Relaxed structures from a DFT study of a C vacancy in a stack of monoclinic HfO2(001) between Ti3AlC(001) electrodes

They can include metastable forms and reference structures, such as a clean host or a free molecule. Learned potentials proposed many of the starting structures, and made any amorphous part.

A periodic cell (Al24C15Hf60O120Ti56, net moment 0.9 μB), relaxed in r2SCAN:
275
Lattice="11.465 0 0 0.1213 11.555 0 -0.1703 -0.0264 27.0617" pbc="T T T"
Al 5.271 0.034 0.006
Ti 2.594 6.082 0.042
Al 8.383 8.844 0.025
Al 11.005 0.038 0.057
Al 8.294 3.1 0.217
Al 5.446 5.806 0.205
Al 2.548 8.814 0.182
Ti 1.078 1.59 1.827
Ti 3.911 1.582 1.848
Ti 6.873 10.23 1.84
Ti 1.115 4.431 1.888
Ti 9.727 7.324 1.945
C 2.465 0.128 1.958
C 8.206 0.116 2.032
Ti 6.751 1.53 1.996
C 11.111 3.003 2.05
Ti 3.928 4.412 2.011
Ti 6.911 7.375 1.993
C 5.434 8.772 1.998
C 11.172 8.78 2.027
Ti 4.043 10.249 2.012
Ti 9.717 10.204 1.986
Ti 9.667 1.552 2.056
C 5.382 3.011 2.063
Ti 9.738 4.49 2.139
C 2.542 5.886 2.112
C 8.287 5.895 2.079
Ti 1.082 7.289 2.066
Ti 4.016 7.303 2.134
Ti 1.131 10.243 2.075
Ti 6.833 4.467 2.206
Al 5.328 0.141 4.121
Ti 8.11 0.057 4.108
Al 11.069 0.144 4.09
Ti 2.524 0.22 4.06
Ti 5.299 2.924 4.138
Al 2.537 2.984 4.13
Ti 11.235 3.043 4.149
Ti 11.089 8.717 4.124
Al 2.585 8.77 4.117
Al 8.295 8.78 4.134
Ti 5.53 8.861 4.112
Al 8.228 2.986 4.166
Ti 2.488 5.766 4.186
Al 5.414 5.872 4.186
Al 11.149 5.888 4.183
Ti 8.323 5.971 4.218
Ti 1.141 10.25 6.043
Ti 9.665 1.553 6.139
C 2.511 0.15 6.155
C 8.161 0.173 6.186
C 11.114 3.007 6.247
Ti 6.794 4.372 6.208
Ti 4.012 7.325 6.166
C 5.445 8.79 6.194
C 11.161 8.781 6.224
Ti 9.69 10.212 6.172
Ti 4.065 10.284 6.207
Ti 1.119 1.608 6.278
Ti 6.641 1.586 6.322
Ti 4.015 4.318 6.268
Ti 9.732 4.484 6.264
C 2.601 5.854 6.291
Ti 1.098 7.285 6.271
Ti 6.902 7.371 6.313
Ti 3.99 1.596 6.425
Ti 1.139 4.426 6.439
C 8.241 5.868 6.386
Ti 9.699 7.345 6.406
Ti 6.867 10.258 6.378
Al 2.57 8.889 8.024
Al 11.04 0.048 8.069
Al 8.276 2.949 8.078
Al 5.408 5.843 8.131
Ti 2.276 0 8.262
Ti 8.279 0.2 8.287
Al 2.597 3.068 8.287
Al 11.119 5.865 8.251
Ti 5.376 8.616 8.274
Ti 11.316 8.967 8.338
Al 5.295 0.086 8.383
Ti 11.101 2.763 8.377
Ti 2.641 6.181 8.426
Al 8.399 8.96 8.415
Ti 5.353 3.15 8.542
Ti 8.335 5.559 8.554
O 3.5 3.215 9.935
O 10.31 5.855 9.943
O 2.449 0.686 10.026
O 5.739 8.258 10.14
O 8.032 0.912 10.161
O 0.235 2.372 10.338
O 11.278 8.599 10.265
O 5.27 11.45 10.326
O 7.617 4.821 10.543
O 2.554 6.722 10.452
Hf 6.419 6.415 10.882
Hf 1.81 8.534 10.867
Hf 4.037 1.544 10.996
Hf 10.931 4.122 10.955
Hf 7.776 2.823 11.107
Hf 8.825 10.911 11.098
Hf 0.832 0.638 11.245
Hf 3.192 4.941 11.21
O 5.807 2.545 11.425
Hf 10.135 7.361 11.352
Hf 5.424 9.749 11.399
O 8.12 7.256 11.635
O 10.383 0.101 11.732
O 1.216 4.689 11.699
O 3.479 9.391 11.686
O 5.089 5.37 12.087
O 9.622 3.09 12.164
O 7.343 10.042 12.248
O 2.735 0.756 12.439
O 0.558 7.604 12.405
O 3.535 3.163 12.546
O 1.23 10.172 12.469
O 10.389 5.587 12.576
O 8.091 0.914 12.651
O 5.841 7.845 12.651
O 9.705 8.769 12.891
O 0.473 1.654 13.049
O 7.381 3.82 13.062
O 2.866 6.049 13.132
O 5.095 10.808 13.188
Hf 5.406 3.548 13.434
Hf 9.953 1.231 13.52
Hf 0.864 5.827 13.546
Hf 7.715 8.189 13.496
Hf 3.067 10.457 13.526
Hf 9.077 4.541 13.884
Hf 4.531 6.846 13.919
Hf 11.471 9.172 13.891
Hf 6.889 11.503 13.938
Hf 2.234 2.22 13.97
O 5.783 1.721 14.226
O 1.285 3.999 14.323
O 8.22 6.384 14.271
O 3.566 8.616 14.289
O 10.574 11.003 14.335
O 9.997 2.874 14.849
O 5.456 5.149 14.825
O 0.91 7.464 14.941
O 7.791 9.801 14.876
O 3.1 0.507 14.973
O 8.469 0.799 15.195
O 3.893 3.111 15.167
O 10.815 5.418 15.173
O 6.264 7.736 15.202
O 1.65 10.032 15.164
O 8.071 4.261 15.717
O 10.348 8.815 15.666
O 1.146 1.903 15.776
O 3.573 6.57 15.815
O 5.915 11.22 15.813
Hf 4.778 1.422 16.132
Hf 0.231 3.733 16.131
Hf 7.147 6.059 16.129
Hf 9.48 10.659 16.123
Hf 2.576 8.339 16.15
Hf 8.534 2.441 16.527
Hf 3.975 4.721 16.549
Hf 10.885 7.048 16.549
Hf 1.636 0.099 16.585
Hf 6.317 9.366 16.56
O 6.521 2.177 16.879
O 1.966 4.47 16.902
O 4.307 9.112 16.901
O 8.875 6.714 16.96
O 11.215 11.31 16.953
O 10.418 2.703 17.474
O 5.873 5.03 17.503
O 1.313 7.318 17.538
O 8.217 9.64 17.521
O 3.54 0.394 17.551
O 8.82 0.557 17.776
O 4.251 2.851 17.77
O 11.17 5.178 17.8
O 6.613 7.489 17.808
O 2.052 9.781 17.829
O 1.264 1.102 18.408
O 8.161 3.493 18.35
O 3.62 5.682 18.442
O 10.512 8.118 18.356
O 5.949 10.332 18.426
Hf 10.712 0.826 18.744
Hf 6.156 3.155 18.728
Hf 1.606 5.446 18.767
Hf 8.504 7.782 18.78
Hf 3.948 10.072 18.787
Hf 3.008 1.812 19.184
Hf 9.882 4.178 19.159
Hf 5.35 6.467 19.191
Hf 0.773 8.754 19.203
Hf 7.689 11.082 19.175
O 6.628 1.339 19.52
O 2 3.578 19.503
O 4.346 8.23 19.539
O 11.36 10.587 19.618
O 9.058 6.031 19.673
O 10.766 2.497 20.041
O 3.901 0.133 20.149
O 1.671 7.078 20.137
O 6.276 4.774 20.159
O 8.582 9.404 20.157
O 4.689 2.739 20.343
O 9.255 0.404 20.367
O 0.14 5.025 20.448
O 7.022 7.351 20.416
O 2.463 9.641 20.538
O 8.793 3.851 20.95
O 11.145 8.412 21.01
O 6.649 10.805 21.008
O 1.968 1.481 21.076
O 4.367 6.176 21.061
Hf 5.533 1.01 21.334
Hf 1.004 3.304 21.342
Hf 7.924 5.658 21.44
Hf 3.402 7.943 21.438
Hf 10.295 10.287 21.404
Hf 9.243 2.047 21.719
Hf 4.855 4.325 21.794
Hf 0.234 6.639 21.823
Hf 7.105 8.996 21.829
Hf 2.467 11.225 21.924
O 2.801 3.956 22.111
O 7.283 1.64 22.217
O 5.092 8.736 22.206
O 0.513 10.896 22.383
O 11.139 2.273 22.509
O 9.731 5.966 22.504
O 2.104 6.859 22.672
O 4.241 0.034 22.782
O 6.683 4.638 22.83
O 9.067 9.226 22.763
O 9.561 0.23 22.942
O 5.03 2.455 22.885
O 7.428 7.198 22.972
O 0.534 4.728 23.137
O 2.845 9.339 23.292
O 8.862 3.144 23.569
O 11.325 7.766 23.61
O 4.434 5.312 23.668
O 6.779 10.08 23.67
O 1.937 0.714 23.868
Hf 2.481 4.882 23.926
Hf -0.069 0.852 23.978
Hf 6.975 2.541 24.077
Hf 9.315 7.386 24.055
Hf 4.8 9.788 24.112
Hf 3.772 1.588 24.32
Hf 10.297 4.31 24.292
Hf 6.138 6.176 24.428
Hf 8.642 10.674 24.374
Hf 1.613 8.149 24.503
O 5.337 7.982 24.872
O 7.618 0.818 24.958
O 2.647 3.207 25.015
O 8.182 5.963 25.008
O 11.127 2.607 25.055
O 2.245 6.399 25.177
O 5.354 2.379 25.296
O 10.554 11.246 25.319
O 9.027 8.86 25.416
O 4.297 11.455 25.41
Al 2.407 3.037 26.942
Ti 5.173 8.5 26.908
Ti 2.527 11.436 26.926
Ti 7.917 0.371 26.986
Ti 10.873 3.031 26.961
Ti 5.454 3.105 27.047
Ti 8 5.69 26.978
Al 10.894 5.825 26.965
Ti 11.042 8.723 26.99
